Relaxed structures: amorphous Fe62B19P19

A learned potential made each cell by melting and quenching, and DFT then relaxed it at 0 K.

A cell of the glass, with its volume free (19 B, 62 Fe and 19 P atoms), relaxed in r2SCAN:
100
Lattice="10.1817 0 0 0 10.1817 0 0 0 10.1817" pbc="T T T"
Fe 4.509 2.679 0.123
P 7.617 6.726 0.151
Fe 9.683 1.001 0.312
Fe 4.319 0.216 0.394
Fe 6.704 4.391 0.401
Fe 1.112 5.292 0.425
Fe 9.27 8.43 0.385
P 0.373 3.192 0.631
B 7.962 10.164 0.798
Fe 3.757 8.025 0.853
Fe 1.603 9.516 1.222
B 2.51 6.321 1.403
Fe 5.758 6.699 1.419
B 0.954 7.123 1.405
B 6.175 2.702 1.61
Fe 2.604 3.823 1.628
P 4.879 4.409 1.628
B 9.748 6.042 1.77
B 5.432 8.981 1.809
P 3.046 1.497 1.92
Fe 8.367 2.381 1.933
P 8.332 4.626 2.104
Fe 7.492 8.279 2.075
Fe 6.445 0.632 2.195
Fe 0.912 1.766 2.191
Fe 9.218 0.071 2.499
Fe 9.926 7.931 2.749
Fe 3.885 5.902 2.884
Fe 2.386 7.931 2.92
B 4.567 7.901 2.871
Fe 4.022 9.934 2.976
Fe 4.513 2.763 3.106
Fe 6.414 4.934 3.142
Fe 1.263 5.658 3.071
B 6.621 2.487 3.339
B 5.829 6.889 3.596
P 1.126 9.702 3.56
Fe 2.047 3.331 3.805
Fe 9.019 5.813 3.836
P 9.886 2.059 3.964
Fe 6.2 8.997 3.975
P 8.427 8.868 4.129
Fe 2.536 1.024 4.444
Fe 8.147 3.483 4.399
Fe 7.935 0.967 4.544
P 0.17 4.211 4.747
Fe 5.577 1.369 4.82
P 2.207 6.74 4.781
B 5.408 5.764 4.915
Fe 4.265 7.481 4.91
B 7.167 5.435 5.049
Fe 3.442 4.874 5.108
Fe 0.207 7.766 5.129
Fe 5.836 3.726 5.197
P 4.535 9.654 5.332
P 3.813 2.708 5.408
Fe 0.036 0.342 5.476
Fe 2.332 9.054 5.653
P 8.526 6.598 5.934
B 7.185 2.201 6.167
Fe 1.585 2.743 6.194
Fe 6.366 7.037 6.334
Fe 8.298 8.878 6.322
B 1.705 0.553 6.643
Fe 9.233 2.854 6.614
B 8.509 0.784 6.682
Fe 0.006 5.32 6.718
Fe 6.377 0.195 6.803
Fe 3.705 0.967 6.766
P 2.192 4.809 6.991
Fe 2.235 7.069 7.012
Fe 7.269 4.302 7.071
Fe 4.439 5.749 7.109
Fe 4.583 8.597 7.298
Fe 0.238 8.511 7.478
Fe 5.574 2.384 7.634
Fe 0.17 1.093 7.926
B 7.542 1.708 7.86
B 2.165 1.643 7.959
P 6.798 8.456 8.029
Fe 3.339 3.347 8.148
B 9.063 4.497 8.107
Fe 8.433 6.684 8.21
Fe 2.682 9.639 8.502
Fe 0.741 3.531 8.558
P 5.388 4.35 8.655
P 0.347 6.217 8.695
B 3.831 1.362 8.754
P 3.64 7.359 8.799
Fe 8.338 10.058 8.753
Fe 5.791 6.634 8.978
Fe 8.691 2.773 9.213
P 0.598 9.644 9.402
Fe 1.68 7.611 9.726
B 2.412 3.866 9.804
Fe 6.691 1.503 9.932
Fe 2.06 1.692 10.01
Fe 3.799 5.459 10.134
Fe 9.008 4.963 10.157
Fe 6.375 9.052 10.178

A cell of the glass, with its volume free (19 B, 62 Fe and 19 P atoms), relaxed in r2SCAN:
100
Lattice="10.1715 0 0 0 10.1715 0 0 0 10.1715" pbc="T T T"
B 6.169 8.347 0.22
Fe 7.482 10.022 0.2
Fe 2.353 0.481 0.329
Fe 3.895 6.103 0.533
B 10.085 5.323 0.721
P 2.192 7.533 0.733
Fe 5.55 4.178 0.826
P 9.373 9.171 0.88
Fe 9.768 3.332 1.009
B 0.894 1.663 1.294
Fe 2.539 3.032 1.31
Fe 8.057 5.568 1.416
Fe 0.123 7.286 1.444
Fe 6.185 1.505 1.528
P 4.016 1.169 1.592
B 5.822 9.418 1.586
Fe 7.508 7.974 1.746
P 7.626 3.219 1.843
P 5.82 6.382 1.786
Fe 3.592 9.001 1.826
Fe 8.858 1.182 1.874
P 1.029 4.554 2.26
Fe 0.687 9.975 2.27
P 3.854 4.674 2.36
B 7.036 10.002 2.632
Fe 2.43 6.484 2.785
B 2.017 8.738 3.113
Fe 0.663 2.402 3.206
Fe 6.176 4.369 3.174
P 9.064 6.695 3.201
Fe 4.476 2.632 3.308
Fe 8.851 4.392 3.316
Fe 2.714 0.75 3.475
Fe 8.767 9.155 3.522
Fe 5.082 0.052 3.615
B 9.616 0.947 3.849
Fe 7.36 1.757 3.799
Fe 6.919 6.733 3.799
Fe 0.652 7.575 4.111
B 7.049 9.85 4.402
Fe 0.917 4.801 4.494
Fe 3.881 4.734 4.649
Fe 3.221 8.319 4.601
P 2.206 2.956 4.704
B 7.485 4.746 4.809
Fe 0.956 9.857 4.81
P 5.202 7.537 5.042
P 2.25 6.383 5.135
B 0.262 1.629 5.225
Fe 9.016 3.25 5.259
Fe 6.06 3.308 5.31
Fe 8.866 6.114 5.517
P 3.699 0.022 5.635
Fe 8.621 0.395 5.571
Fe 4.005 2.235 5.748
Fe 7.196 8.266 5.784
P 9.616 8.37 5.844
Fe 6.076 5.666 5.943
Fe 5.997 0.466 6.071
P 7.552 2.113 6.373
Fe 1.904 1.248 6.506
B 4.532 4.12 6.583
P 0.102 4.65 6.612
Fe 3.842 6.351 6.571
Fe 2.353 4.152 6.785
Fe 2.116 8.699 6.931
Fe 10.063 2.347 7.15
Fe 4.741 8.74 7.107
Fe 7.56 4.291 7.235
B 8.276 9.341 7.165
Fe 0.055 9.897 7.407
P 7.746 6.604 7.616
Fe 10.164 6.824 7.659
Fe 5.793 2.492 7.784
B 3.715 2.907 7.757
Fe 3.724 0.72 7.986
B 5.798 0.257 8.142
Fe 7.892 0.938 8.188
Fe 6.809 8.593 8.351
B 1.755 0.088 8.498
Fe 4.63 4.777 8.467
Fe 2.275 6.405 8.624
P 4.647 7.051 8.578
Fe 0.646 4.521 8.786
Fe 1.814 2.261 8.888
B 8.859 9.347 8.853
P 9.421 2.79 9.12
B 6.426 4.286 9.079
Fe 3.148 8.678 9.21
Fe 8.512 5.036 9.336
Fe 0.687 8.507 9.329
B 6.266 1.312 9.507
P 2.793 4.271 9.55
Fe 10.136 0.768 9.745
B 0.312 6.402 9.663
Fe 6.368 6.385 9.739
Fe 8.582 7.43 9.684
Fe 4.438 2.376 9.789
Fe 7.431 2.827 9.887
Fe 4.965 9.968 9.96

A cell of the glass, with its volume free (19 B, 62 Fe and 19 P atoms), relaxed in r2SCAN:
100
Lattice="10.2231 0 0 0 10.2231 0 0 0 10.2231" pbc="T T T"
Fe 2.232 3.063 0.077
Fe 8.803 0.851 0.464
Fe 10.118 6.155 0.532
P 5.694 8.391 0.453
Fe 9.58 8.629 0.543
P 5.641 5.423 0.593
Fe 5.251 0.463 0.912
Fe 5.559 3.16 1.008
Fe 9.964 3.518 0.974
Fe 7.408 6.894 1.131
Fe 3.454 8.707 1.056
B 1.34 9.587 1.148
B 6.9 1.599 1.227
Fe 0.972 1.43 1.432
Fe 3.48 4.739 1.507
B 1.613 3.382 1.976
Fe 3.421 2.109 2.084
P 8.611 5.157 2.096
Fe 4.657 6.826 2.057
Fe 1.389 7.677 2.173
Fe 7.954 2.962 2.305
B 9.407 1.546 2.351
P 8.028 8.55 2.472
Fe 6.325 4.831 2.634
Fe 0.68 5.196 2.621
Fe 5.84 8.844 2.695
P 4.193 0.064 2.817
Fe 7.681 0.463 2.763
Fe 9.959 9.748 2.768
B 4.581 3.657 2.889
B 2.697 6.109 2.871
Fe 2.057 10.126 3.097
Fe 5.776 1.875 3.219
Fe 9.536 7.162 3.312
Fe 0.28 2.667 3.644
Fe 2.469 4.109 3.677
Fe 3.287 8.025 3.685
B 1.014 8.517 4.022
Fe 4.341 5.563 4.148
P 2.311 1.881 4.181
Fe 8.472 4.504 4.338
P 8.477 2.052 4.381
P 5.43 7.452 4.468
Fe 1.609 6.53 4.605
Fe 7.394 8.401 4.716
Fe 4.268 3.059 4.806
P 0.522 4.543 4.838
P 6.179 4.462 4.831
Fe 4.701 9.592 4.919
Fe 6.979 0.45 5.018
P 8.326 6.554 5.248
B 5.152 1.366 5.294
Fe 0.646 0.838 5.471
Fe 9.949 8.142 5.624
Fe 2.096 9.039 5.721
P 2.993 4.802 5.881
Fe 6.762 2.645 5.954
Fe 3.144 1.037 6.076
Fe 3.854 7.168 6.239
Fe 9.829 3.105 6.335
Fe 10.005 5.757 6.556
B 4.748 2.415 6.677
Fe 7.532 4.944 6.655
Fe 4.975 4.5 6.8
P 1.553 7.124 6.774
B 3.902 9.222 6.793
P 7.017 9.355 6.895
P 9.568 9.969 6.93
B 1.394 2.04 7.046
Fe 5.354 0.49 7.165
Fe 7.723 7.313 7.328
P 5.59 6.483 7.619
Fe 1.619 3.992 7.677
P 8.09 3.136 7.816
Fe 1.416 0.197 7.927
Fe 7.895 0.904 8.114
B 3.592 0.013 8.169
Fe 3.279 2.12 8.172
Fe 10.081 8.027 8.306
Fe 2.634 8.378 8.343
Fe 5.862 2.593 8.439
Fe 5.109 8.567 8.438
Fe 9.362 4.794 8.64
Fe 1.431 6.179 8.729
Fe 6.751 5.04 8.948
B 9.597 10.097 8.899
Fe 0.273 2.25 8.989
B 4.835 0.849 9.165
Fe 4.325 4.193 9.257
Fe 7.613 9.018 9.292
P 8.365 6.736 9.4
B 6.633 1.075 9.747
B 0.849 4.441 9.669
Fe 3.913 6.636 9.715
B 2.526 4.958 9.761
B 0.617 0.251 9.992
Fe 7.819 2.948 10.018
Fe 2.734 0.506 10.056
B 4.102 2.158 10.181
P 1.532 7.807 10.177

A cell of the glass, with its volume free (19 B, 62 Fe and 19 P atoms), relaxed in r2SCAN:
100
Lattice="10.2096 0 0 0 10.2096 0 0 0 10.2096" pbc="T T T"
Fe 0.677 5.111 0.019
P 6.871 7.687 0.085
B 2.258 0.867 0.374
Fe 4.244 0.378 0.579
Fe 6.684 1.058 0.569
P 2.35 6.522 0.624
Fe 4.666 7.34 0.569
Fe 6.688 5.69 1.149
P 0.036 8.664 1.071
P 9.048 5.49 1.312
Fe 0.528 1.63 1.449
P 8.631 2.455 1.406
P 5.089 2.473 1.636
P 1.244 3.645 1.679
Fe 3.371 4.623 1.719
Fe 6.206 9.121 1.75
Fe 8.341 7.601 1.771
Fe 2.936 2.174 1.854
B 4.059 8.992 1.909
Fe 8.71 0.139 1.981
B 5.001 5.802 2.242
Fe 2.119 9.941 2.152
Fe 3.37 7.067 2.487
Fe 0.846 5.729 2.575
Fe 6.937 2.391 2.832
Fe 4.86 0.584 2.924
B 7.019 0.315 3.237
P 6.347 4.597 3.322
Fe 6.268 7.139 3.309
B 7.723 8.844 3.301
P 0.251 0.687 3.389
Fe 9.866 8.396 3.364
Fe 8.423 5.769 3.569
P 1.659 7.64 3.704
Fe 2.176 4.074 3.89
Fe 4.533 2.928 4.021
Fe 3.48 9.039 4.003
Fe 2.536 1.497 4.178
Fe 4.324 5.42 4.198
B 8.331 1.815 4.295
P 10.05 4.096 4.314
Fe 6.113 9.169 4.598
Fe 8.693 10.126 4.653
Fe 7.91 3.708 4.928
Fe 1.25 9.668 4.883
Fe 6.456 1.408 4.978
Fe 0.39 6.137 5.026
P 4.576 7.448 5.024
Fe 0.037 2.03 5.145
P 4.433 0.519 5.161
Fe 8.201 7.686 5.259
Fe 6.343 5.665 5.607
B 3.725 4.161 5.685
B 2.362 5.308 5.676
B 0.024 8.298 5.688
B 8.504 5.658 5.849
Fe 2.103 7.503 5.878
B 7.448 9.529 6.147
P 1.886 0.966 6.421
P 6.448 3.023 6.462
Fe 1.907 3.262 6.467
Fe 4.159 2.275 6.581
Fe 9.844 4.101 6.641
B 9.194 9.394 6.602
Fe 8.379 1.423 6.738
Fe 5.906 7.952 6.756
Fe 3.941 6.154 6.852
Fe 3.713 9.249 6.851
Fe 5.954 0.308 7.039
B 7.575 6.66 7.118
Fe 9.734 6.876 7.165
Fe 0.991 9.222 7.495
Fe 5.201 4.335 7.614
Fe 7.747 4.677 7.613
Fe 1.565 5.438 7.675
Fe 0.337 1.72 7.85
Fe 7.817 8.554 7.946
P 2.46 7.538 8.068
B 8.861 2.986 8.156
P 3.173 3.902 8.246
B 9.303 10.139 8.199
B 4.365 7.678 8.447
Fe 2.775 0.945 8.549
Fe 6.832 2.432 8.542
B 9.81 5.25 8.48
Fe 6.018 6.428 8.608
B 7.389 0.376 8.667
B 0.211 3.647 8.715
P 5.035 1.098 8.83
Fe 5.644 9.167 9.155
Fe 8.537 6.508 9.388
Fe 0.608 7.446 9.41
Fe 8.902 1.516 9.597
P 6.197 4.336 9.652
Fe 0.594 0.016 9.801
Fe 1.78 2.799 9.764
Fe 4.491 2.926 9.821
Fe 8.485 4.024 9.953
Fe 2.732 8.836 10.084
Fe 8.351 9.355 10.08
